Relaxed surfaces of RhAuPb2 (P-3m1)

Miller indices refer to the conventional cell with roughly a = 4.3 Å, c = 5.5 Å. A slab's termination, or an adsorbate's site, needn't be the most stable one. Unless it was free, the lattice is the bulk crystal's, which may come from another functional.

A (11-20) slab with CO added as an adsorbate (4 Au, 1 C, 1 O, 8 Pb and 4 Rh atoms), relaxed in RPBE with the first 8 atoms held:
18
Lattice="5.6548 0 0 0 7.7507 0 0 0 21.1323" pbc="T T F"
Pb 4.494 2.439 5.765
Pb 1.161 5.311 5.765
Au 2.827 0 6.238
Rh 0 0 6.363
Au 2.827 3.875 7.838
Rh 0 3.875 7.877
Pb 1.238 1.327 8.39
Pb 4.417 6.423 8.39
Pb 4.483 2.606 10.354
Pb 1.166 5.14 10.36
Au 2.824 7.748 10.639
Rh 5.651 7.749 10.737
Au 2.822 3.868 12.505
Rh 5.649 3.867 12.721
Pb 1.268 1.313 12.845
Pb 4.378 6.424 12.84
C 0.006 3.874 14.582
O 0.012 3.875 15.748

A (11-20) slab (4 Au, 8 Pb and 4 Rh atoms), relaxed in RPBE with the first 8 atoms held:
16
Lattice="5.6548 0 0 0 7.7507 0 0 0 21.1323" pbc="T T F"
Pb 4.494 2.439 5.765
Pb 1.161 5.311 5.765
Au 2.827 0 6.238
Rh 0 0 6.363
Au 2.827 3.875 7.838
Rh 0 3.875 7.877
Pb 1.238 1.327 8.39
Pb 4.417 6.423 8.39
Pb 4.426 2.554 10.263
Pb 1.228 5.19 10.265
Rh 0.003 7.747 10.76
Au 2.829 7.747 10.795
Rh 0 3.87 12.3
Au 2.827 3.87 12.419
Pb 1.171 1.43 12.868
Pb 4.485 6.311 12.866
